Relaxed surfaces of Au2SbGa2 (P63/mmc)

Miller indices refer to the conventional cell with roughly a = 4.3 Å, c = 12.9 Å. A slab's termination, or an adsorbate's site, needn't be the most stable one. Unless it was free, the lattice is the bulk crystal's, which may come from another functional.

A (0001) slab (8 Au, 8 Ga and 4 Sb atoms), relaxed in r2SCAN:
20
Lattice="4.3215 0 0 0 7.485 0 0 0 27.2438" pbc="T T F"
Sb 0 7.44 7.495
Au 2.161 1.225 8.707
Au 0 4.952 8.748
Ga 0 2.508 9.414
Ga 2.161 6.13 9.354
Ga 2.161 1.35 11.245
Ga 0 4.956 11.341
Au 2.161 6.316 11.956
Au 0 2.494 12.157
Sb 2.161 3.796 13.549
Sb 0 0.054 13.695
Au 2.161 6.237 15.087
Au 0 2.574 15.287
Ga 2.161 1.213 15.903
Ga 0 5.093 15.998
Ga 2.161 6.25 17.83
Ga 0 2.387 17.89
Au 2.161 1.209 18.496
Au 0 4.968 18.536
Sb 2.161 3.697 19.749

A (0001) slab (4 Au, 4 Ga and 2 Sb atoms), relaxed in r2SCAN:
10
Lattice="4.3215 0 0 -2.1607 3.7425 0 0 0 25.5251" pbc="T T F"
Ga 0 2.495 7.148
Au 2.161 1.248 7.901
Sb 0 0 9.571
Au 2.161 1.248 11.03
Ga 0 2.495 11.89
Ga 2.161 1.248 13.635
Au 0 2.495 14.495
Sb 0 0 15.954
Au 0 2.495 17.624
Ga 2.161 1.248 18.377

A (10-10) slab (12 Au, 12 Ga and 6 Sb atoms), relaxed in r2SCAN:
30
Lattice="4.3215 0 0 0 12.9638 0 0 0 25.5075" pbc="T T F"
Sb 0 3.241 7.578
Ga 2.161 7.236 8.434
Ga 2.161 12.209 8.434
Au 2.161 1.792 8.75
Au 2.161 4.69 8.75
Au 0 8.244 9.442
Au 0 11.202 9.442
Ga 0 0.852 9.762
Ga 0 5.63 9.762
Sb 2.161 9.723 10.54
Sb 2.161 3.241 11.275
Ga 0 7.27 12.001
Ga 0 12.176 12.001
Au 0 1.758 12.431
Au 0 4.724 12.431
Au 2.161 8.24 13.076
Au 2.161 11.206 13.076
Ga 2.161 0.788 13.506
Ga 2.161 5.694 13.506
Sb 0 9.723 14.233
Sb 0 3.241 14.968
Ga 2.161 7.334 15.745
Ga 2.161 12.112 15.745
Au 2.161 1.762 16.065
Au 2.161 4.72 16.065
Au 0 8.274 16.758
Au 0 11.171 16.758
Ga 0 0.754 17.073
Ga 0 5.728 17.073
Sb 2.161 9.723 17.93

A (10-12) slab (16 Au, 16 Ga and 8 Sb atoms), relaxed in r2SCAN:
40
Lattice="4.3215 0 0 0 14.9695 0 0 0 26.8225" pbc="T T F"
Au 2.161 3.34 7.597
Ga 0 11.477 7.901
Ga 2.161 5.807 8.337
Sb 2.161 0.681 8.448
Sb 0 8.285 8.414
Au 2.161 10.087 8.389
Ga 0 3.526 8.795
Au 0 13.823 8.939
Ga 2.161 12.53 9.575
Au 0 5.861 9.96
Au 0 1.418 10.332
Ga 2.161 9.879 10.985
Au 0 8.522 11.325
Ga 0 3.766 11.586
Sb 2.161 6.573 11.713
Ga 2.161 1.649 11.812
Sb 0 14.091 12.025
Au 2.161 12.144 12.221
Ga 0 10.718 12.862
Au 2.161 3.927 13.05
Au 2.161 14.784 13.772
Ga 0 7.993 13.96
Au 2.161 6.567 14.601
Sb 0 4.62 14.797
Ga 2.161 2.093 15.01
Sb 2.161 12.138 15.11
Ga 0 14.945 15.236
Au 0 10.189 15.497
Ga 2.161 8.832 15.837
Au 0 2.324 16.491
Au 0 12.85 16.862
Ga 2.161 6.181 17.247
Au 0 4.888 17.884
Ga 0 0.216 18.028
Sb 2.161 3.06 18.374
Au 2.161 8.624 18.433
Sb 0 10.426 18.409
Ga 2.161 12.904 18.485
Ga 0 7.234 18.921
Au 2.161 0.402 19.225

A (20-21) slab (24 Au, 24 Ga and 12 Sb atoms), relaxed in r2SCAN with the first 25 atoms held:
60
Lattice="4.3215 0 0 2.1607 26.1962 0 0 0 26.7211" pbc="T T F"
Ga 4.321 13.325 11.121
Ga 2.161 24.633 11.493
Sb 2.161 9.088 11.77
Ga 4.321 18.039 11.802
Au 4.321 1.008 11.864
Au 4.321 20.611 12.173
Au 4.321 3.981 12.293
Au 4.321 23.584 12.602
Ga 4.321 6.553 12.665
Sb 2.161 15.504 12.696
Ga 4.321 26.156 12.973
Ga 4.321 11.267 13.345
Sb 2.161 21.919 13.622
Ga 2.161 4.674 13.654
Au 4.321 13.839 13.716
Au 2.161 7.245 14.025
Au 4.321 16.812 14.145
Sb 4.321 2.138 14.548
Au 2.161 10.219 14.454
Ga 4.321 19.384 14.517
Ga 2.161 12.79 14.825
Ga 4.321 24.098 15.197
Sb 4.321 8.554 15.474
Ga 2.161 17.505 15.506
Au 2.161 0.474 15.568
Sb 4.311 3.255 7.332
Ga 4.297 25.241 8.038
Au 2.147 1.638 8.251
Au 2.153 4.526 8.722
Au 2.134 24.135 8.965
Ga 2.16 7.093 9.12
Ga 4.307 0.583 9.175
Sb 4.323 16 9.18
Ga 2.162 11.78 9.821
Ga 4.315 5.251 9.92
Sb 4.294 22.604 9.864
Au 2.161 14.353 10.096
Au 4.32 7.837 10.331
Au 2.161 17.333 10.498
Au 4.322 10.721 10.742
Ga 2.162 19.869 10.902
Sb 2.161 2.655 10.972
Au 2.161 20.161 15.825
Au 2.16 3.382 15.983
Au 2.161 23.096 16.283
Ga 2.16 5.975 16.415
Sb 4.318 14.851 16.458
Ga 2.16 25.643 16.541
Ga 2.16 10.672 17.122
Ga 4.32 4.137 17.197
Sb 4.322 21.654 17.367
Au 2.157 13.254 17.458
Au 4.32 6.69 17.654
Au 2.156 16.132 17.835
Ga 2.159 18.731 18.006
Au 4.32 9.621 18.114
Ga 4.317 12.2 18.419
Sb 2.16 7.99 19.019
Au 4.32 19.439 19.002
Ga 4.316 16.851 19.06
